Relaxed point defects in RbTl3Cl2F2 (R-3m)

Each is one defect in a periodic cell, named by the atoms that it adds and removes. Nearby atoms may have rearranged, and its site needn't be the most stable one. Unless it was free, the lattice is the bulk crystal's, which may come from another functional.

One interstitial H atom (Cl14F14HRb7Tl21, charge +1), relaxed in r2SCAN+rVV10:
57
Lattice="-10.2651 3.5559 0 -2.053 10.6678 0 0 -4.7412 -14.2744" pbc="T T T"
Rb -9.966 6.4 -14.257
Rb -2.361 -1.646 -14.208
Rb -4.123 2.39 -14.229
Rb -6.172 5.825 -14.25
H -1.083 0.64 -14.137
F -1.725 1.035 -13.291
F -10.345 1.196 -12.752
F -8.281 4.725 -12.771
F -6.242 1.273 -12.71
F -4.425 -2.533 -12.6
F -4.064 4.686 -12.618
F -10.205 8.624 -12.647
Tl -4.13 -0.052 -11.28
Tl -8.247 0.142 -11.247
Tl -10.157 3.497 -11.226
Tl -6.226 3.572 -11.232
Tl -1.963 3.633 -11.169
Tl -4.105 7.018 -11.157
Tl -8.302 7.079 -11.123
Cl -4.062 2.366 -9.42
Cl -8.098 9.603 -9.369
Cl -2.117 -1.219 -9.296
Cl -2.055 5.848 -9.15
Cl -6.175 6.034 -9.135
Cl -8.156 2.45 -8.979
Cl -10.486 5.788 -8.998
Tl -4.165 4.626 -7.166
Tl -10.11 8.325 -7.162
Tl -0.072 -2.319 -7.134
Tl -2.253 1.082 -7.131
Tl -6.043 1.203 -7.135
Tl -8.23 4.855 -7.065
Tl -6.175 8.358 -7.092
Cl -1.911 3.573 -5.335
Cl -4.132 6.963 -5.164
Cl -10.246 10.764 -5.238
Cl -6.228 3.518 -5.042
Cl -10.323 3.705 -4.999
Cl -8.188 7.182 -4.892
Cl -4.253 -0.101 -4.761
Tl -8.253 2.394 -3.107
Tl -4.04 2.459 -3.125
Tl -10.376 5.916 -3.076
Tl -2.069 5.94 -2.988
Tl -6.158 5.957 -3.029
Tl -4.105 9.346 -3.008
Tl -8.322 9.572 -3.002
F -2.063 0.948 -1.654
F -8.337 4.755 -1.692
F -7.948 12.035 -1.663
F -6.263 8.321 -1.63
F -3.943 4.817 -1.497
F -2.006 8.158 -1.489
F -10.718 8.533 -0.732
Rb -6.154 3.719 -0.067
Rb -8.311 7.119 -0.056
Rb -2.064 10.636 -0.007

One interstitial H atom (Cl14F14HRb7Tl21, charge -1), relaxed in r2SCAN+rVV10:
57
Lattice="-10.2651 3.5559 0 -2.053 10.6678 0 0 -4.7412 -14.2744" pbc="T T T"
Rb -6.164 -1.156 -14.227
Rb -2.079 -1.24 -14.243
Rb -6.21 5.949 -14.234
F -10.246 1.169 -12.799
F -6.101 1.241 -12.766
F -2.042 1.216 -12.795
F -4.096 4.731 -12.802
F -8.215 4.772 -12.676
F -10.245 8.196 -12.686
F -4.205 -2.37 -12.622
Tl -8.23 0.014 -11.357
Tl -4.052 0.046 -11.269
Tl -10.29 3.541 -11.316
Tl -6.116 3.526 -11.298
Tl -2.092 3.553 -11.292
Tl -4.086 7.087 -11.303
Tl -8.226 7.101 -11.088
Cl -8.229 2.349 -9.396
Cl -2 5.982 -9.352
Cl -2.017 -1.292 -9.286
Cl -8.221 9.712 -9.291
Cl -4.128 2.359 -9.16
Cl -10.51 5.793 -9.23
Cl -5.945 5.822 -9.217
H -8.248 7.053 -7.607
Tl -8.223 4.88 -7.259
Tl -10.189 1.191 -7.168
Tl -10.1 8.21 -7.235
Tl -6.382 8.235 -7.226
Tl -2.165 0.985 -7.106
Tl -6.271 1.344 -7.123
Tl -3.884 4.752 -7.13
Cl -1.965 3.413 -5.081
Cl -10.29 3.568 -5.065
Cl -6.05 3.699 -5.09
Cl -4.103 7.141 -5.144
Cl -4.262 0.028 -5.016
Cl -10.246 10.679 -5.017
Cl -8.22 7.123 -4.738
Tl -8.178 2.423 -3.069
Tl -2.048 5.884 -3.069
Tl -4.158 9.49 -3.065
Tl -4.117 2.389 -3.008
Tl -10.304 5.881 -2.976
Tl -6.09 5.931 -3
Tl -8.238 9.533 -2.968
F -1.994 8.288 -1.641
F -2.127 1.107 -1.506
F -4.055 4.696 -1.498
F -8.169 4.753 -1.534
F -10.338 8.279 -1.54
F -6.156 8.345 -1.542
F -8.217 11.96 -1.522
Rb -4.07 7.126 -0.074
Rb -8.207 7.145 -0.029
Rb -10.241 10.663 -0.031
Rb -12.292 14.188 -0.04

One interstitial H atom (Cl14F14HRb7Tl21, atomic moments summing to 0.7 μB), relaxed in r2SCAN+rVV10:
57
Lattice="-10.2651 3.5559 0 -2.053 10.6678 0 0 -4.7412 -14.2744" pbc="T T T"
Rb -2.026 -1.225 -14.233
Rb -6.115 -1.144 -14.221
Rb -6.244 5.887 -14.23
F -10.195 1.163 -12.83
F -6.155 1.215 -12.75
F -1.977 1.24 -12.747
F -8.345 4.692 -12.717
F -4.142 4.734 -12.743
F -10.246 8.371 -12.699
F -4.078 -2.452 -12.613
Tl -4.051 0.007 -11.268
Tl -8.241 0.061 -11.298
Tl -10.29 3.523 -11.297
Tl -6.181 3.515 -11.306
Tl -2.045 3.589 -11.295
Tl -4.049 7.076 -11.262
Tl -8.226 7.109 -11.213
Cl -4.118 2.373 -9.287
Cl -10.382 5.843 -9.264
Cl -6.051 5.878 -9.275
Cl -8.198 9.595 -9.3
Cl -2.182 -1.291 -9.118
Cl -8.225 2.509 -9.137
Cl -1.899 5.886 -9.126
H -8.211 7.097 -7.387
Tl -2.128 1.147 -7.156
Tl -6.171 1.238 -7.168
Tl -4.036 4.716 -7.168
Tl -8.22 4.924 -7.173
Tl -10.098 8.2 -7.174
Tl -6.329 8.202 -7.159
Tl -10.254 1.194 -7.132
Cl -10.221 3.646 -5.177
Cl -6.212 3.642 -5.175
Cl -1.928 3.574 -5.155
Cl -4.201 7.127 -5.19
Cl -10.228 10.575 -5.17
Cl -4.165 -0.101 -5.141
Cl -8.219 7.108 -4.633
Tl -8.203 2.398 -3.064
Tl -2.039 5.913 -3.052
Tl -4.133 9.482 -3.053
Tl -4.107 2.376 -3.018
Tl -10.357 5.877 -2.989
Tl -6.071 5.87 -2.997
Tl -8.218 9.575 -2.996
F -8.185 4.664 -1.604
F -10.338 8.334 -1.608
F -6.099 8.325 -1.611
F -2.04 8.305 -1.599
F -2.24 1.13 -1.525
F -3.993 4.621 -1.523
F -8.161 12.024 -1.543
Rb -8.203 7.115 -0.116
Rb -4.072 7.091 -0.036
Rb -10.247 10.732 -0.047
Rb -2.088 10.651 -0.048
